Relaxed structures: Fm-3m CdO(100) on F-43m CdTe(100)

4 cells of CdO(100) on 2 of CdTe(100), with [01-1] along [001]; the film is strained by −1.9% and −1.9% in the plane and +2.3% along its normal. The learned potential PET-MAD placed the film on the substrate, for up to three pairs of terminations. DFT then relaxed up to 6 Å on each side of the interface, with the rest of the substrate held and the rest of the film rigid, and the same atoms of each slab alone.

The interface (54 Cd, 40 O and 14 Te atoms), relaxed in r2SCAN+rVV10:
108
Lattice="4.6152 4.6152 0 -4.6152 4.6152 0 0 0 57.6" pbc="T T F"
Cd 2.305 2.304 6.624
Te -0.323 2.311 6.66
Te 0.319 6.923 6.656
Cd 0 0.001 8.336
Cd 0 4.618 8.34
Te -2.309 4.63 9.986
Te 2.308 4.602 9.986
Cd -2.308 2.308 11.611
Cd 2.308 2.308 11.611
Te 0 2.308 13.243
Te 0 6.923 13.243
Cd 0 0 14.875
Cd 0 4.615 14.875
Te -2.308 4.615 16.507
Te 2.308 4.615 16.507
Cd -2.308 2.308 18.138
Cd 2.308 2.308 18.138
Te 0 2.308 19.77
Te 0 6.923 19.77
Cd 0 0 21.402
Cd 0 4.615 21.402
Te -2.294 4.603 23.025
Te 2.294 4.604 23.024
Cd -2.306 6.911 24.652
Cd 2.307 6.91 24.654
Te 0.001 1.975 26.287
Te 0 7.224 26.291
Cd -0.004 4.598 26.948
O -0.004 4.587 29.214
Cd -0.002 2.236 29.383
Cd -0.002 6.936 29.387
Cd -2.343 4.585 29.465
Cd 2.339 4.585 29.465
O -2.31 6.894 29.479
O 2.306 6.891 29.479
O 0 9.201 29.554
O -0.002 2.304 31.805
O -2.285 4.585 31.813
Cd -0.002 4.585 31.815
O 2.281 4.585 31.814
Cd -2.31 6.892 31.808
O -0.002 6.866 31.806
Cd 2.306 6.892 31.808
Cd -0.002 9.2 31.843
Cd -0.002 2.277 34.194
Cd -2.31 4.585 34.194
O -0.002 4.585 34.194
Cd 2.306 4.585 34.194
O -2.31 6.892 34.194
Cd -0.002 6.892 34.194
O 2.306 6.892 34.194
O -0.002 9.2 34.194
O -0.002 2.277 36.601
O -2.31 4.585 36.601
Cd -0.002 4.585 36.601
O 2.306 4.585 36.601
Cd -2.31 6.892 36.601
O -0.002 6.892 36.601
Cd 2.306 6.892 36.601
Cd -0.002 9.2 36.601
Cd -0.002 2.277 39.007
Cd -2.31 4.585 39.007
O -0.002 4.585 39.007
Cd 2.306 4.585 39.007
O -2.31 6.892 39.007
Cd -0.002 6.892 39.007
O 2.306 6.892 39.007
O -0.002 9.2 39.007
O -0.002 2.277 41.413
O -2.31 4.585 41.413
Cd -0.002 4.585 41.413
O 2.306 4.585 41.413
Cd -2.31 6.892 41.413
O -0.002 6.892 41.413
Cd 2.306 6.892 41.413
Cd -0.002 9.2 41.413
Cd -0.002 2.277 43.82
Cd -2.31 4.585 43.82
O -0.002 4.585 43.82
Cd 2.306 4.585 43.82
O -2.31 6.892 43.82
Cd -0.002 6.892 43.82
O 2.306 6.892 43.82
O -0.002 9.2 43.82
O -0.002 2.277 46.226
O -2.31 4.585 46.226
Cd -0.002 4.585 46.226
O 2.306 4.585 46.226
Cd -2.31 6.892 46.226
O -0.002 6.892 46.226
Cd 2.306 6.892 46.226
Cd -0.002 9.2 46.226
Cd -0.002 2.276 48.608
Cd -2.309 4.584 48.608
O -0.001 4.585 48.599
Cd 2.306 4.584 48.608
O -2.309 6.893 48.599
Cd -0.002 6.891 48.608
O 2.307 6.893 48.599
O -0.001 9.201 48.599
O -0.002 2.277 50.975
O -2.309 4.585 50.975
Cd 0 4.584 50.975
O 2.306 4.585 50.975
Cd -2.308 6.891 50.975
O -0.002 6.892 50.975
Cd 2.308 6.891 50.975
Cd 0 9.199 50.975

The strained slab of Fm-3m CdO(100) alone (40 Cd and 40 O atoms), relaxed in r2SCAN+rVV10:
80
Lattice="4.6152 4.6152 0 -4.6152 4.6152 0 0 0 34.56" pbc="T T F"
Cd -0.002 2.274 6.517
Cd -2.309 4.582 6.517
O -0.002 4.582 6.503
Cd 2.306 4.582 6.517
O -2.309 6.89 6.503
Cd -0.002 6.89 6.517
O 2.305 6.889 6.503
O -0.001 9.198 6.503
O -0.002 2.275 8.883
O -2.31 4.582 8.883
Cd -0.002 4.582 8.884
O 2.305 4.582 8.883
Cd -2.31 6.89 8.884
O -0.002 6.89 8.883
Cd 2.305 6.89 8.884
Cd -0.002 9.197 8.884
Cd -0.002 2.275 11.265
Cd -2.31 4.582 11.265
O -0.002 4.582 11.265
Cd 2.305 4.582 11.265
O -2.31 6.89 11.265
Cd -0.002 6.89 11.265
O 2.305 6.89 11.265
O -0.002 9.198 11.265
O -0.002 2.275 13.671
O -2.31 4.582 13.671
Cd -0.002 4.582 13.671
O 2.305 4.582 13.671
Cd -2.31 6.89 13.671
O -0.002 6.89 13.671
Cd 2.305 6.89 13.671
Cd -0.002 9.198 13.671
Cd -0.002 2.275 16.078
Cd -2.31 4.582 16.078
O -0.002 4.582 16.078
Cd 2.305 4.582 16.078
O -2.31 6.89 16.078
Cd -0.002 6.89 16.078
O 2.305 6.89 16.078
O -0.002 9.198 16.078
O -0.002 2.275 18.484
O -2.31 4.582 18.484
Cd -0.002 4.582 18.484
O 2.305 4.582 18.484
Cd -2.31 6.89 18.484
O -0.002 6.89 18.484
Cd 2.305 6.89 18.484
Cd -0.002 9.198 18.484
Cd -0.002 2.275 20.89
Cd -2.31 4.582 20.89
O -0.002 4.582 20.89
Cd 2.305 4.582 20.89
O -2.31 6.89 20.89
Cd -0.002 6.89 20.89
O 2.305 6.89 20.89
O -0.002 9.198 20.89
O -0.002 2.275 23.297
O -2.31 4.582 23.297
Cd -0.002 4.582 23.297
O 2.305 4.582 23.297
Cd -2.31 6.89 23.297
O -0.002 6.89 23.297
Cd 2.305 6.89 23.297
Cd -0.002 9.198 23.297
Cd -0.002 2.274 25.678
Cd -2.309 4.581 25.678
O -0.001 4.583 25.67
Cd 2.306 4.581 25.678
O -2.309 6.891 25.67
Cd -0.002 6.889 25.678
O 2.306 6.891 25.67
O -0.001 9.198 25.67
O -0.002 2.275 28.045
O -2.31 4.582 28.045
Cd 0 4.582 28.046
O 2.305 4.582 28.045
Cd -2.308 6.889 28.046
O -0.002 6.89 28.045
Cd 2.307 6.889 28.046
Cd 0 9.197 28.046

The interface (54 Cd, 40 O and 14 Te atoms), relaxed in r2SCAN+rVV10:
108
Lattice="4.6152 4.6152 0 -4.6152 4.6152 0 0 0 61.44" pbc="T T F"
Te -0.024 2.299 6.863
Cd 0.002 0.595 8.934
Cd 0.013 4.02 8.924
Te -2.304 4.622 10.448
Te 2.309 4.622 10.459
Cd -2.283 6.926 12.104
Cd 2.286 6.935 12.105
Te 0 2.308 13.726
Te 0 6.923 13.726
Cd 0 0 15.357
Cd 0 4.615 15.357
Te -2.308 4.615 16.989
Te 2.308 4.615 16.989
Cd -2.308 2.308 18.621
Cd 2.308 2.308 18.621
Te 0 2.308 20.253
Te 0 6.923 20.253
Cd 0 0 21.884
Cd 0 4.615 21.884
Te -2.308 4.615 23.516
Te 2.308 4.615 23.516
Cd 2.269 2.319 25.122
Cd 2.298 6.893 25.159
Te -0.006 2.419 26.792
Te -0.046 7.006 26.76
Cd -4.031 4.754 28.274
Cd -0.713 4.79 28.311
Te -2.388 4.095 30.31
O -0.31 1.065 33.032
O 2.004 3.384 33.027
Cd -2.615 5.699 33.006
O -0.302 5.671 33.048
O -2.627 3.338 33.091
Cd -0.3 3.368 33.068
Cd 2 5.668 33.064
Cd -0.315 7.983 33.069
Cd -0.309 1.061 35.42
Cd -2.62 3.371 35.439
O -0.308 3.368 35.418
Cd 1.996 3.367 35.428
O -2.619 5.68 35.396
Cd -0.313 5.676 35.422
O 1.998 5.671 35.431
O -0.316 7.985 35.422
O -0.312 1.061 37.804
O -2.62 3.369 37.804
Cd -0.312 3.369 37.804
O 1.995 3.369 37.804
Cd -2.62 5.677 37.804
O -0.312 5.677 37.804
Cd 1.995 5.677 37.804
Cd -0.312 7.984 37.804
Cd -0.312 1.061 40.211
Cd -2.62 3.369 40.211
O -0.312 3.369 40.211
Cd 1.995 3.369 40.211
O -2.62 5.677 40.211
Cd -0.312 5.677 40.211
O 1.995 5.677 40.211
O -0.312 7.984 40.211
O -0.312 1.061 42.617
O -2.62 3.369 42.617
Cd -0.312 3.369 42.617
O 1.995 3.369 42.617
Cd -2.62 5.677 42.617
O -0.312 5.677 42.617
Cd 1.995 5.677 42.617
Cd -0.312 7.984 42.617
Cd -0.312 1.061 45.023
Cd -2.62 3.369 45.023
O -0.312 3.369 45.023
Cd 1.995 3.369 45.023
O -2.62 5.677 45.023
Cd -0.312 5.677 45.023
O 1.995 5.677 45.023
O -0.312 7.984 45.023
O -0.312 1.061 47.43
O -2.62 3.369 47.43
Cd -0.312 3.369 47.43
O 1.995 3.369 47.43
Cd -2.62 5.677 47.43
O -0.312 5.677 47.43
Cd 1.995 5.677 47.43
Cd -0.312 7.984 47.43
Cd -0.312 1.061 49.836
Cd -2.62 3.369 49.836
O -0.312 3.369 49.836
Cd 1.995 3.369 49.836
O -2.62 5.677 49.836
Cd -0.312 5.677 49.836
O 1.995 5.677 49.836
O -0.312 7.984 49.836
O -0.311 1.062 52.209
O -2.619 3.37 52.209
Cd -0.312 3.368 52.218
O 1.996 3.37 52.209
Cd -2.619 5.676 52.218
O -0.311 5.677 52.209
Cd 1.996 5.676 52.218
Cd -0.312 7.983 52.218
Cd -0.311 1.06 54.585
Cd -2.618 3.368 54.585
O -0.312 3.369 54.585
Cd 1.997 3.368 54.585
O -2.62 5.676 54.585
Cd -0.311 5.676 54.585
O 1.995 5.676 54.585
O -0.312 7.984 54.585
